Relaxed structures from a DFT study of randomly placed Al atoms on Lu sites in Al2Lu (Fd-3m); 5.9 per 100 lattice sites, or 18% of the Lu sites

They can include metastable forms, forms that only their symmetry keeps from distorting, and reference structures, such as a clean host or a free molecule. Many lattices were held, and may come from another functional. Learned potentials proposed many of the starting structures, and made any amorphous part.

A periodic cell (148 Al and 56 Lu atoms), relaxed in PBEsol with the lattice free:
204
Lattice="3.8087 -11.4683 7.6547 -11.493 -7.6673 -3.8265 7.6319 -7.6292 -15.2919" pbc="T T T"
Al -3.804 -15.231 -18.994
Al -2.01 -13.458 -17.322
Al -2.931 -16.248 -16.248
Al -4.861 -14.341 -16.226
Al 0.916 -12.436 -16.221
Lu -0.139 -15.285 -15.307
Al 3.819 -11.432 -15.206
Al 0.923 -18.15 -14.354
Al -1.003 -20.082 -14.338
Al 2.826 -16.236 -14.338
Al -2.918 -14.336 -14.341
Al -0.969 -12.41 -14.287
Al 0.93 -10.486 -14.276
Al -1.944 -17.244 -13.411
Lu -5.718 -13.414 -13.371
Lu 1.907 -13.322 -13.393
Lu 5.718 -9.515 -13.426
Al -2.934 -20.093 -12.451
Al 0.932 -16.208 -12.45
Al -1.023 -21.992 -12.427
Al 2.835 -18.153 -12.437
Al -0.972 -14.331 -12.422
Al 6.687 -14.339 -12.403
Al -2.892 -12.432 -12.437
Al 4.793 -12.42 -12.406
Al 2.865 -10.49 -12.409
Al 0.91 -8.545 -12.418
Al -0.21 -18.953 -11.659
Lu 3.81 -15.311 -11.478
Lu 7.681 -11.446 -11.457
Lu -3.791 -15.363 -11.424
Lu 0.017 -11.452 -11.353
Lu 3.749 -7.665 -11.44
Al -4.794 -12.422 -10.554
Al -1.03 -23.879 -10.52
Al 0.919 -21.991 -10.496
Al 2.867 -20.108 -10.469
Al -2.907 -18.151 -10.538
Al 4.751 -18.172 -10.497
Al 6.674 -16.257 -10.498
Al -0.997 -16.22 -10.533
Al 0.958 -14.316 -10.534
Al 8.569 -14.336 -10.493
Al 2.879 -12.414 -10.504
Al -2.876 -10.505 -10.53
Al 4.792 -10.505 -10.512
Al -0.981 -8.579 -10.522
Al 6.661 -8.578 -10.514
Lu 1.761 -17.272 -9.661
Lu -1.881 -20.923 -9.644
Al -1.955 -13.434 -9.566
Lu -5.708 -9.566 -9.575
Lu 5.739 -21.106 -9.459
Lu 9.656 -17.218 -9.516
Lu 5.697 -13.333 -9.544
Al 1.863 -9.521 -9.507
Al 0.947 -20.092 -8.561
Al 8.568 -20.06 -8.591
Al -1.026 -18.139 -8.591
Al 6.667 -18.148 -8.577
Al -2.922 -16.26 -8.587
Al 4.748 -16.239 -8.597
Al -4.771 -14.355 -8.625
Al 2.843 -14.32 -8.606
Al -6.688 -12.427 -8.629
Al 0.971 -12.401 -8.569
Al -8.626 -10.522 -8.593
Al -0.954 -10.513 -8.595
Al 6.694 -10.504 -8.613
Al -2.891 -8.634 -8.598
Al 4.803 -8.584 -8.578
Al 2.893 -6.666 -8.583
Al 2.869 -21.956 -8.536
Lu 0.01 -22.98 -7.745
Lu -3.931 -19.098 -7.698
Lu -0.069 -15.24 -7.71
Lu -3.806 -11.551 -7.7
Lu -0.009 -7.6 -7.748
Lu 3.788 -19.08 -7.644
Lu 7.638 -15.292 -7.646
Lu 3.82 -11.359 -7.609
Al -2.9 -21.971 -6.714
Al -1 -20.067 -6.703
Al 0.9 -18.15 -6.708
Al 8.543 -18.128 -6.655
Al -4.81 -16.282 -6.681
Al 2.798 -16.24 -6.727
Al -2.923 -14.361 -6.675
Al 4.775 -14.297 -6.722
Al -0.957 -12.419 -6.68
Al 6.697 -12.414 -6.725
Al -6.723 -10.551 -6.691
Al 0.941 -10.517 -6.681
Al -4.801 -8.644 -6.687
Al 2.883 -8.594 -6.701
Al -2.892 -6.728 -6.679
Al 4.82 -6.664 -6.721
Al 6.641 -20.019 -6.637
Lu -5.839 -13.482 -5.846
Lu -1.92 -9.563 -5.79
Lu 1.884 -21.046 -5.686
Lu -1.967 -17.193 -5.747
Lu 1.939 -13.428 -5.705
Al 5.764 -9.564 -5.729
Lu 1.999 -5.83 -5.662
Lu 5.607 -17.087 -5.618
Lu -9.652 -9.503 -5.641
Al -0.989 -21.978 -4.803
Al -2.915 -20.08 -4.795
Al -4.831 -18.199 -4.785
Al 2.802 -18.14 -4.801
Al -6.724 -16.277 -4.76
Al 0.879 -16.229 -4.839
Al 8.575 -16.222 -4.769
Al -0.989 -14.325 -4.794
Al 6.718 -14.282 -4.81
Al -2.898 -12.43 -4.802
Al 4.765 -12.401 -4.796
Al -4.806 -10.553 -4.801
Al 2.844 -10.522 -4.784
Al -6.722 -8.648 -4.777
Al 0.912 -8.604 -4.811
Al -0.968 -6.69 -4.782
Al -2.889 -4.798 -4.786
Al 4.05 -7.795 -4.028
Lu -3.861 -22.923 -3.822
Lu 0.016 -19.022 -3.774
Lu -3.914 -15.309 -3.808
Lu -7.684 -11.537 -3.827
Lu 0.01 -11.451 -3.791
Lu -3.842 -7.661 -3.806
Lu -0.021 -3.808 -3.771
Al 3.654 -15.348 -3.731
Al -4.819 -20.093 -2.865
Al -2.911 -18.174 -2.868
Al 4.725 -18.111 -2.855
Al -1.012 -16.237 -2.896
Al -6.713 -14.351 -2.879
Al 0.919 -14.337 -2.882
Al -4.8 -12.442 -2.89
Al 2.833 -12.41 -2.857
Al -2.887 -10.523 -2.883
Al -8.613 -8.651 -2.852
Al -0.977 -8.596 -2.873
Al -6.717 -6.743 -2.879
Al -4.839 -4.823 -2.891
Al 6.69 -16.235 -2.839
Al 4.761 -10.547 -2.85
Al 0.887 -6.638 -2.841
Al 2.819 -4.737 -2.835
Al 1.965 -17.133 -1.994
Lu 5.635 -13.446 -1.973
Lu 1.986 -9.447 -2.019
Lu -1.923 -13.393 -1.929
Lu -5.768 -9.573 -1.921
Lu -5.825 -17.146 -1.841
Lu -2.023 -5.675 -1.831
Al -4.788 -14.321 -0.95
Al -6.689 -12.431 -0.96
Al 0.934 -12.437 -0.959
Al -8.614 -10.557 -0.959
Al -0.975 -10.52 -0.961
Al -2.89 -8.608 -0.952
Al -4.843 -6.727 -0.96
Al -1.02 -18.201 -0.939
Al -2.904 -16.255 -0.946
Al 4.808 -16.246 -0.893
Al 2.85 -14.349 -0.939
Al 2.833 -6.666 -0.925
Al 0.916 -4.755 -0.923
Al -0.998 -2.861 -0.938
Lu 0.037 -15.395 -0.082
Lu -3.889 -19.135 0.019
Lu -3.861 -11.51 0.007
Lu 3.789 -11.448 0.015
Lu -0.003 -7.639 0.004
Al -7.663 -15.267 0.122
Al 2.838 -8.62 0.945
Al -6.704 -18.168 0.965
Al -4.801 -16.254 0.991
Al 2.875 -16.253 0.982
Al -2.902 -14.355 0.97
Al 4.767 -14.336 0.982
Al -0.985 -12.453 0.959
Al 0.927 -10.528 0.951
Al -2.871 -6.706 0.982
Al -0.948 -4.793 0.998
Al 0.951 -2.876 0.997
Lu -1.939 -17.244 1.898
Lu 1.868 -13.421 1.881
Lu -1.932 -9.59 1.903
Lu -5.874 -13.347 1.971
Lu 1.977 -5.813 2.002
Al -4.799 -18.182 2.87
Al -6.719 -16.256 2.874
Al -1.002 -14.37 2.882
Al -2.901 -12.46 2.888
Al 4.762 -12.416 2.891
Al 2.828 -10.537 2.869
Al 0.923 -8.646 2.865
Lu -3.925 -15.363 3.897
Lu 0.003 -11.49 3.866
Al 0.916 -14.338 4.779
Al 2.83 -12.431 4.777

A periodic cell (148 Al and 56 Lu atoms), relaxed in PBEsol with the lattice free:
204
Lattice="7.6615 -11.491 3.8725 -15.2974 -3.8333 3.8125 -0.0197 -7.5969 -15.2591" pbc="T T T"
Lu -0.085 -7.71 -15.155
Al -1.701 -9.628 -13.112
Al -4.796 -10.485 -12.354
Al 0.973 -8.541 -12.374
Al -0.974 -6.646 -12.365
Al -2.877 -12.415 -12.323
Lu -3.759 -7.711 -11.481
Lu 3.768 -15.219 -11.388
Lu -7.675 -11.414 -11.433
Al -0.001 -11.423 -11.378
Lu -3.864 -15.292 -11.306
Al -6.725 -14.282 -10.492
Al -12.453 -12.356 -10.489
Al -4.802 -12.412 -10.464
Al 2.879 -12.393 -10.467
Al -10.539 -10.442 -10.529
Al -8.625 -8.542 -10.49
Al 4.729 -18.112 -10.447
Al -0.978 -16.201 -10.448
Al 0.957 -14.276 -10.442
Al -2.84 -10.484 -10.446
Al -0.939 -8.536 -10.429
Lu -9.592 -13.412 -9.611
Lu 1.881 -9.529 -9.575
Al -5.78 -17.141 -9.47
Lu -1.909 -13.281 -9.451
Lu -1.897 -5.704 -9.496
Lu 1.852 -17.14 -9.397
Lu -5.673 -9.61 -9.437
Al -12.422 -14.273 -8.578
Al -6.753 -12.404 -8.593
Al 0.956 -12.39 -8.573
Al -8.63 -10.467 -8.59
Al -0.94 -10.457 -8.561
Al -2.848 -8.552 -8.56
Al -10.544 -8.542 -8.615
Al -4.783 -6.695 -8.561
Al -6.733 -20.094 -8.521
Al 0.965 -20.036 -8.508
Al -8.63 -18.165 -8.523
Al -0.978 -18.133 -8.529
Al 4.755 -16.255 -8.516
Al -10.497 -16.232 -8.539
Al -2.859 -16.184 -8.519
Al -4.778 -14.257 -8.508
Al 2.864 -14.319 -8.546
Lu -3.893 -19.004 -7.66
Lu -11.482 -11.456 -7.674
Lu -7.554 -15.257 -7.613
Al -0.133 -15.254 -7.562
Lu 3.778 -11.489 -7.625
Lu -7.677 -7.578 -7.644
Lu 0.049 -7.599 -7.552
Al -3.875 -11.552 -7.465
Al -10.503 -14.319 -6.685
Al -8.62 -12.394 -6.695
Al -14.345 -10.474 -6.66
Al -6.733 -10.469 -6.673
Al 0.94 -10.514 -6.658
Al -12.441 -8.569 -6.68
Al 2.877 -8.616 -6.67
Al -0.97 -4.76 -6.673
Al -8.636 -20.086 -6.622
Al -6.717 -18.161 -6.632
Al 0.975 -18.185 -6.578
Al 2.9 -16.293 -6.593
Al -4.787 -16.19 -6.616
Al -2.868 -14.289 -6.612
Al 4.755 -14.342 -6.617
Al -0.961 -12.402 -6.628
Al -4.832 -8.545 -6.631
Al -2.891 -6.683 -6.631
Lu -5.764 -20.996 -5.705
Lu -9.527 -17.188 -5.695
Lu -1.97 -17.088 -5.665
Lu 1.852 -13.454 -5.728
Al -5.64 -13.335 -5.697
Lu -9.578 -9.565 -5.69
Lu -2.004 -9.593 -5.713
Lu -5.834 -5.651 -5.572
Al -4.807 -18.158 -4.752
Al -8.608 -14.343 -4.754
Al -10.498 -12.418 -4.773
Al -12.414 -10.507 -4.78
Al -4.807 -10.498 -4.763
Al -14.358 -8.559 -4.779
Al -6.741 -8.559 -4.786
Al -8.657 -6.692 -4.785
Al -6.732 -16.257 -4.743
Al 0.954 -16.28 -4.675
Al -0.977 -14.34 -4.7
Al 6.675 -14.322 -4.721
Al -2.877 -12.407 -4.742
Al 4.756 -12.424 -4.736
Al 2.843 -10.52 -4.748
Al 0.909 -8.644 -4.733
Al -1.001 -6.734 -4.735
Al -2.876 -4.792 -4.737
Al -3.872 -15.18 -3.879
Lu 0.094 -3.903 -3.861
Lu -7.66 -19.101 -3.751
Lu -7.542 -11.489 -3.844
Lu -11.537 -7.661 -3.774
Lu 3.773 -15.305 -3.742
Lu -0.073 -11.574 -3.72
Lu -3.917 -7.69 -3.733
Al -4.796 -12.443 -2.882
Al -10.501 -10.517 -2.861
Al -2.898 -10.509 -2.86
Al -8.627 -8.594 -2.868
Al -2.873 -18.177 -2.806
Al -0.974 -16.266 -2.809
Al -8.636 -16.244 -2.834
Al 0.946 -14.359 -2.796
Al -6.722 -14.331 -2.834
Al 2.857 -12.43 -2.824
Al 4.764 -10.498 -2.836
Al -0.987 -8.64 -2.832
Al -6.679 -6.695 -2.822
Al 0.932 -6.738 -2.83
Al -4.726 -4.789 -2.793
Al -2.852 -2.869 -2.848
Al -2.031 -13.483 -2.015
Lu -9.478 -5.662 -1.99
Lu -5.694 -17.137 -1.932
Lu 5.768 -13.406 -1.864
Lu -9.563 -13.349 -1.909
Al -13.372 -9.581 -1.904
Al -5.737 -9.617 -1.946
Lu 1.883 -9.561 -1.898
Lu -1.902 -5.766 -1.884
Al 0.955 -4.804 -0.958
Al -0.922 -2.896 -0.97
Al -2.891 -16.275 -0.927
Al -4.791 -14.343 -0.938
Al 2.899 -14.335 -0.899
Al -6.71 -12.448 -0.927
Al 0.973 -12.415 -0.906
Al -8.625 -10.52 -0.929
Al -0.948 -10.512 -0.905
Al -10.478 -8.578 -0.943
Al -2.84 -8.602 -0.892
Al -12.389 -6.656 -0.949
Al -4.722 -6.666 -0.879
Al 2.863 -6.708 -0.942
Al -6.631 -4.79 -0.909
Al -0.177 -15.197 -0.103
Lu -3.793 -11.529 -0.104
Lu -7.57 -7.687 -0.061
Lu -7.677 -15.303 0.033
Lu 3.815 -11.486 0.035
Lu -11.545 -11.421 -0.029
Lu 0.044 -7.612 0.082
Lu -3.712 -3.725 0.116
Al -10.459 -6.654 0.912
Al -8.569 -4.766 0.924
Al -6.67 -2.854 0.949
Al -6.697 -18.147 0.984
Al -4.769 -16.251 0.985
Al -2.858 -14.346 0.965
Al -8.628 -12.414 0.992
Al -0.947 -12.414 0.989
Al 6.713 -12.445 1.017
Al -6.699 -10.528 0.988
Al 0.958 -10.508 0.997
Al -12.402 -8.602 0.96
Al -4.755 -8.616 0.987
Al 2.884 -8.593 1
Al -2.841 -6.699 1.026
Al -0.922 -4.794 0.985
Al 0.985 -2.87 0.973
Lu 1.874 -13.461 1.893
Lu -5.742 -13.356 1.927
Lu -1.945 -9.588 1.929
Lu -13.328 -5.804 1.938
Lu -5.7 -5.752 1.927
Lu 1.939 -5.604 1.925
Lu 5.751 -9.587 1.98
Lu -9.595 -9.514 1.95
Al -6.696 -8.602 2.845
Al -8.571 -6.674 2.821
Al -10.488 -4.751 2.82
Al -6.672 -16.274 2.919
Al -8.598 -14.344 2.912
Al -0.933 -14.338 2.901
Al -10.516 -12.421 2.897
Al -2.862 -12.44 2.862
Al 4.762 -12.419 2.883
Al -4.769 -10.542 2.858
Al 2.858 -10.506 2.907
Al 0.962 -8.582 2.924
Al -0.947 -6.685 2.921
Al -11.453 -7.639 3.753
Lu -3.777 -15.313 3.857
Lu 0.022 -11.471 3.85
Lu -7.595 -11.417 3.922
Al -6.683 -14.363 4.822
Al -4.773 -12.461 4.78
Al 2.844 -12.41 4.809
Al -10.491 -10.542 4.82
Al -2.845 -10.536 4.775
Al -8.591 -8.616 4.79
Lu -1.91 -13.356 5.757
Al -4.768 -14.362 6.711

A periodic cell (148 Al and 56 Lu atoms), relaxed in PBEsol with the lattice free:
204
Lattice="0.0421 15.309 -0.0026 3.8296 -3.814 -15.2842 -15.3107 -3.8687 -3.8055" pbc="T T T"
Lu -11.422 -0.038 -19.04
Al -10.506 -2.899 -18.146
Al -8.571 -0.996 -18.14
Al -10.471 4.722 -18.123
Al -8.588 6.663 -18.137
Lu -9.72 -5.773 -17.176
Lu -5.709 5.705 -17.201
Lu -5.693 -1.945 -17.076
Lu -9.452 1.817 -17.106
Al -0.929 -2.886 -16.268
Al -6.713 -4.819 -16.212
Al -8.589 -2.89 -16.237
Al -10.491 -0.991 -16.231
Al -2.828 -0.963 -16.24
Al -4.733 0.946 -16.241
Al -6.646 2.848 -16.237
Al -8.568 4.737 -16.228
Al -0.925 4.761 -16.222
Al -10.472 6.642 -16.212
Al -2.84 6.667 -16.211
Al -4.778 8.568 -16.221
Al -7.602 -0.079 -15.26
Lu 0.039 -0.062 -15.286
Lu -11.42 3.761 -15.29
Lu -3.82 3.804 -15.285
Lu 0.012 7.649 -15.267
Lu -7.631 7.666 -15.287
Al -11.591 -3.965 -15.194
Al -3.811 -3.847 -15.214
Al 3.808 -3.795 -15.247
Al 0.943 -2.894 -14.351
Al 2.848 -0.973 -14.352
Al -8.598 -4.795 -14.324
Al -6.676 -2.887 -14.301
Al -12.436 -0.974 -14.293
Al -4.771 -0.963 -14.297
Al -10.508 0.944 -14.29
Al -2.843 0.937 -14.336
Al -8.596 2.867 -14.282
Al -0.93 2.853 -14.317
Al -6.685 4.771 -14.321
Al 0.98 4.764 -14.312
Al -12.401 6.644 -14.344
Al -4.768 6.664 -14.326
Al 2.899 6.685 -14.332
Al -10.488 8.598 -14.338
Al -2.8 8.588 -14.309
Al -0.892 10.497 -14.329
Lu -9.586 -1.936 -13.464
Lu -1.938 -1.978 -13.385
Lu -5.765 1.868 -13.38
Lu 2.013 9.599 -13.426
Lu 1.971 1.835 -13.289
Lu -9.565 5.737 -13.34
Lu -1.963 5.764 -13.255
Lu -5.546 9.505 -13.31
Al 0.934 -0.999 -12.459
Al -10.497 -4.759 -12.408
Al -12.418 -2.861 -12.381
Al -4.775 -2.88 -12.387
Al 2.849 -2.896 -12.446
Al -6.687 -0.962 -12.397
Al -0.922 0.92 -12.443
Al -8.606 0.974 -12.371
Al -10.518 2.874 -12.387
Al -2.87 2.866 -12.437
Al -4.789 4.748 -12.429
Al -12.44 4.769 -12.406
Al 2.901 4.771 -12.409
Al -6.691 6.695 -12.433
Al 0.988 6.675 -12.412
Al -8.566 8.627 -12.427
Al -0.87 8.594 -12.442
Al -2.787 10.495 -12.397
Lu -11.519 7.751 -11.56
Lu -7.63 -3.796 -11.498
Lu -11.421 0.002 -11.457
Lu -3.775 0.029 -11.465
Lu -0.017 3.745 -11.426
Lu -7.605 3.899 -11.429
Lu 0.056 11.431 -11.438
Al -3.856 7.557 -11.293
Al -12.42 -4.763 -10.489
Al -10.498 -2.854 -10.495
Al -2.841 -2.882 -10.504
Al -0.925 -0.998 -10.53
Al -8.58 -0.946 -10.484
Al 0.985 0.921 -10.51
Al -6.675 0.967 -10.479
Al -12.432 2.878 -10.483
Al -4.781 2.879 -10.515
Al -10.529 4.804 -10.496
Al -2.869 4.751 -10.487
Al -8.614 6.727 -10.531
Al -0.941 6.682 -10.487
Al -6.664 8.624 -10.517
Al 1.003 8.591 -10.525
Al -4.734 10.519 -10.5
Al 1.857 -1.893 -9.679
Lu -13.421 -1.927 -9.567
Lu -13.414 5.767 -9.568
Al -5.677 5.768 -9.564
Al -1.933 9.448 -9.632
Lu -9.54 9.566 -9.559
Lu -5.673 -1.884 -9.481
Lu -9.515 1.947 -9.497
Al -1.911 1.926 -9.51
Lu 1.878 5.756 -9.516
Al -8.577 -2.857 -8.587
Al -2.833 -0.965 -8.597
Al -10.492 -0.943 -8.583
Al -12.418 0.964 -8.592
Al -4.755 0.952 -8.571
Al -6.687 2.882 -8.583
Al 0.979 2.883 -8.58
Al -8.603 4.783 -8.589
Al -0.952 4.782 -8.577
Al -10.511 6.711 -8.607
Al -2.877 6.674 -8.585
Al -12.414 8.625 -8.597
Al -4.757 8.596 -8.588
Al -6.642 10.521 -8.607
Al 0.969 10.525 -8.594
Al -0.886 12.426 -8.606
Lu 0.017 -0.041 -7.733
Lu -3.835 3.815 -7.663
Lu -7.587 7.608 -7.727
Lu -0.088 7.681 -7.656
Lu -3.679 11.438 -7.659
Lu -11.472 -3.807 -7.598
Lu -11.464 3.852 -7.623
Lu -7.585 0.058 -7.532
Al -6.67 -2.89 -6.669
Al -14.33 -2.849 -6.704
Al -4.738 -0.982 -6.673
Al -12.421 -0.947 -6.682
Al -2.85 0.938 -6.712
Al -10.513 0.953 -6.66
Al -8.601 2.869 -6.662
Al -0.95 2.873 -6.697
Al -6.683 4.746 -6.684
Al -14.318 4.79 -6.665
Al 0.973 4.807 -6.681
Al -12.414 6.71 -6.669
Al -4.765 6.672 -6.706
Al -10.497 8.608 -6.685
Al -2.854 8.597 -6.688
Al -8.557 10.507 -6.687
Al -0.911 10.55 -6.67
Al 0.988 12.46 -6.696
Al -1.911 -1.9 -5.823
Lu -13.374 1.916 -5.751
Lu -9.49 5.724 -5.755
Al -1.921 5.71 -5.841
Lu -5.664 9.534 -5.753
Lu -9.542 -1.91 -5.729
Al -5.66 1.916 -5.678
Lu -13.456 9.619 -5.676
Al -12.441 -2.868 -4.777
Al -14.334 -0.96 -4.785
Al 0.978 -0.897 -4.782
Al -0.944 0.981 -4.803
Al -2.864 2.847 -4.794
Al -4.766 4.728 -4.783
Al -12.39 4.777 -4.753
Al -14.325 6.672 -4.752
Al -6.652 6.655 -4.796
Al 0.998 6.76 -4.765
Al -8.568 8.581 -4.788
Al -0.913 8.645 -4.767
Al -10.501 10.504 -4.77
Al -2.857 10.495 -4.766
Al -6.711 -1.01 -4.737
Al -8.638 0.911 -4.716
Al -10.499 2.845 -4.745
Al -4.78 12.386 -4.744
Lu -3.832 -0.053 -3.877
Lu -0.024 3.918 -3.853
Lu -3.733 7.559 -3.855
Lu -7.619 3.718 -3.809
Lu -11.454 7.626 -3.804
Lu -7.647 11.433 -3.781
Lu -0.028 11.592 -3.837
Lu -11.505 -0.039 -3.75
Al -0.982 -0.945 -2.889
Al -6.694 0.915 -2.851
Al -4.75 2.838 -2.871
Al -2.846 4.749 -2.854
Al -10.462 4.759 -2.868
Al -8.565 6.663 -2.882
Al -6.653 8.569 -2.869
Al -4.768 10.478 -2.851
Al -2.886 12.39 -2.853
Al -8.657 -1.014 -2.849
Al -0.904 6.728 -2.833
Al -10.531 12.403 -2.848
Lu -1.862 1.855 -1.946
Lu -5.675 5.71 -1.95
Lu -1.891 9.542 -1.939
Lu -5.774 13.412 -1.888
Al -0.957 12.408 -0.976
Al -2.874 14.308 -0.994
Al -0.935 4.78 -0.947
Al -2.838 6.674 -0.94

A periodic cell (136 Al and 68 Lu atoms), relaxed in PBEsol with the lattice free:
204
Lattice="3.8463 -11.5428 7.6922 -11.537 -7.692 -3.8422 7.6949 -7.6917 -15.38" pbc="T T T"
Lu -1.919 -13.461 -17.302
Al -2.881 -16.346 -16.338
Al -4.804 -14.422 -16.338
Al 0.964 -12.499 -16.339
Lu 0.004 -15.386 -15.378
Lu 3.85 -11.539 -15.379
Al -0.959 -20.193 -14.415
Al 0.965 -18.27 -14.416
Al 2.887 -16.347 -14.416
Al -2.881 -14.422 -14.416
Al -0.959 -12.5 -14.416
Al 0.965 -10.576 -14.417
Lu -1.919 -17.309 -13.456
Lu -5.766 -13.462 -13.456
Lu 1.927 -13.463 -13.457
Lu 5.772 -9.616 -13.458
Al -0.958 -22.117 -12.491
Al -2.881 -20.193 -12.492
Al 2.888 -18.271 -12.493
Al 0.964 -16.347 -12.493
Al -0.958 -14.423 -12.493
Al 6.734 -14.424 -12.494
Al -2.882 -12.5 -12.493
Al 4.81 -12.5 -12.495
Al 2.887 -10.577 -12.494
Al 0.964 -8.653 -12.495
Lu 0.004 -19.233 -11.532
Lu -3.842 -15.386 -11.532
Lu 3.85 -15.387 -11.533
Lu 0.004 -11.54 -11.534
Lu 7.696 -11.54 -11.535
Lu 3.849 -7.693 -11.535
Al -0.959 -24.041 -10.569
Al 0.965 -22.117 -10.57
Al 2.887 -20.195 -10.57
Al -2.881 -18.27 -10.57
Al 4.811 -18.271 -10.571
Al -0.959 -16.347 -10.57
Al 6.733 -16.348 -10.571
Al 0.964 -14.424 -10.571
Al 8.656 -14.424 -10.572
Al -4.806 -12.5 -10.57
Al 2.886 -12.501 -10.571
Al -2.882 -10.576 -10.571
Al 4.81 -10.577 -10.572
Al -0.96 -8.654 -10.571
Al 6.732 -8.654 -10.572
Lu -1.919 -21.157 -9.61
Lu 5.773 -21.158 -9.611
Lu 1.927 -17.311 -9.611
Lu 9.618 -17.311 -9.612
Lu -1.92 -13.463 -9.612
Lu 5.772 -13.464 -9.613
Lu -5.767 -9.616 -9.612
Lu 1.926 -9.617 -9.613
Al 2.888 -22.118 -8.647
Al 0.964 -20.195 -8.647
Al 8.656 -20.195 -8.648
Al -0.958 -18.271 -8.647
Al 6.734 -18.272 -8.648
Al -2.882 -16.347 -8.648
Al 4.81 -16.348 -8.649
Al -4.805 -14.424 -8.647
Al 2.887 -14.425 -8.648
Al -6.729 -12.5 -8.648
Al 0.964 -12.501 -8.649
Al -8.652 -10.576 -8.648
Al -0.959 -10.577 -8.648
Al 6.733 -10.578 -8.649
Al -2.883 -8.653 -8.649
Al 4.809 -8.654 -8.65
Al 2.886 -6.731 -8.65
Lu 0.004 -23.081 -7.686
Lu -3.842 -19.234 -7.686
Lu 3.85 -19.235 -7.687
Lu 0.004 -15.387 -7.688
Lu 7.696 -15.388 -7.689
Lu -3.843 -11.54 -7.688
Lu 3.849 -11.541 -7.689
Lu 0.003 -7.693 -7.689
Lu 3.848 -3.847 -7.69
Al -2.881 -22.118 -6.724
Al -0.959 -20.195 -6.724
Al 6.733 -20.196 -6.725
Al 0.964 -18.271 -6.725
Al 8.656 -18.272 -6.726
Al -4.806 -16.348 -6.724
Al 2.886 -16.349 -6.725
Al -2.882 -14.424 -6.725
Al 4.81 -14.425 -6.727
Al -0.96 -12.501 -6.726
Al 6.732 -12.502 -6.727
Al -6.729 -10.576 -6.726
Al 0.964 -10.578 -6.727
Al -4.807 -8.654 -6.726
Al 2.886 -8.655 -6.727
Al -2.883 -6.73 -6.727
Al 4.809 -6.731 -6.728
Lu 1.927 -21.158 -5.765
Lu -1.92 -17.311 -5.766
Lu 5.772 -17.312 -5.767
Lu -5.767 -13.464 -5.766
Lu 1.926 -13.464 -5.767
Lu -9.613 -9.616 -5.766
Lu -1.921 -9.617 -5.767
Lu 5.771 -9.618 -5.768
Lu 1.925 -5.77 -5.768
Al -0.958 -22.119 -4.801
Al -2.882 -20.195 -4.802
Al -4.805 -18.272 -4.801
Al 2.887 -18.272 -4.802
Al -6.729 -16.348 -4.802
Al 0.963 -16.348 -4.803
Al 8.656 -16.349 -4.804
Al -0.959 -14.425 -4.803
Al 6.733 -14.426 -4.803
Al -2.883 -12.501 -4.803
Al 4.809 -12.502 -4.804
Al -4.806 -10.577 -4.803
Al 2.886 -10.578 -4.804
Al -6.73 -8.653 -4.804
Al 0.962 -8.654 -4.805
Al -0.96 -6.731 -4.804
Al -2.884 -4.807 -4.805
Lu 0.003 -19.235 -3.842
Lu -3.843 -15.388 -3.842
Lu 3.849 -15.388 -3.843
Lu -7.69 -11.54 -3.843
Lu 0.003 -11.541 -3.843
Lu -3.844 -7.694 -3.844
Lu 3.848 -7.694 -3.845
Lu 0.002 -3.847 -3.845
Al -4.806 -20.195 -2.878
Al -2.882 -18.272 -2.88
Al 4.81 -18.272 -2.88
Al -0.96 -16.349 -2.88
Al 6.732 -16.35 -2.881
Al -6.729 -14.424 -2.88
Al 0.963 -14.425 -2.881
Al -4.807 -12.501 -2.88
Al 2.885 -12.502 -2.881
Al -2.883 -10.577 -2.881
Al 4.809 -10.579 -2.882
Al -8.653 -8.654 -2.88
Al -0.961 -8.655 -2.881
Al -6.73 -6.73 -2.882
Al 0.962 -6.731 -2.883
Al -4.808 -4.807 -2.882
Al 2.884 -4.808 -2.883
Lu -5.767 -17.311 -1.92
Lu 1.925 -17.312 -1.921
Lu -1.921 -13.465 -1.921
Lu 5.771 -13.466 -1.922
Lu -5.768 -9.617 -1.922
Lu 1.925 -9.618 -1.923
Lu -1.922 -5.77 -1.923
Al -0.96 -18.273 -0.957
Al -2.883 -16.349 -0.957
Al 4.809 -16.35 -0.958
Al -4.806 -14.425 -0.957
Al 2.886 -14.426 -0.958
Al -6.73 -12.501 -0.958
Al 0.963 -12.502 -0.959
Al -8.653 -10.578 -0.957
Al -0.96 -10.578 -0.958
Al -2.884 -8.655 -0.959
Al -4.807 -6.731 -0.959
Al 2.885 -6.732 -0.96
Al 0.961 -4.808 -0.96
Al -0.961 -2.884 -0.96
Lu -3.843 -19.235 0.004
Lu -7.69 -15.388 0.003
Lu 0.002 -15.389 0.003
Lu -3.844 -11.541 0.002
Lu 3.848 -11.542 0.001
Lu 0.002 -7.695 0.001
Lu 0.001 -0.001 -0.001
Al -6.729 -18.272 0.966
Al -4.807 -16.349 0.966
Al 2.885 -16.35 0.965
Al -2.883 -14.425 0.965
Al 4.809 -14.426 0.964
Al -0.961 -12.502 0.965
Al 0.962 -10.579 0.963
Al 2.884 -8.656 0.963
Al -2.884 -6.731 0.963
Al -0.962 -4.809 0.963
Al 0.962 -2.885 0.962
Lu -1.921 -17.312 1.924
Lu -5.768 -13.465 1.924
Lu 1.924 -13.466 1.923
Lu -1.922 -9.618 1.923
Lu 1.924 -5.772 1.922
Al -4.806 -18.273 2.889
Al -6.73 -16.349 2.888
Al -0.96 -14.426 2.888
Al -2.884 -12.502 2.887
Al 4.808 -12.503 2.886
Al 2.885 -10.58 2.886
Al 0.961 -8.656 2.886
Lu -3.844 -15.389 3.848
Lu 0.002 -11.542 3.847
Al 0.962 -14.426 4.809
Al 2.884 -12.503 4.809
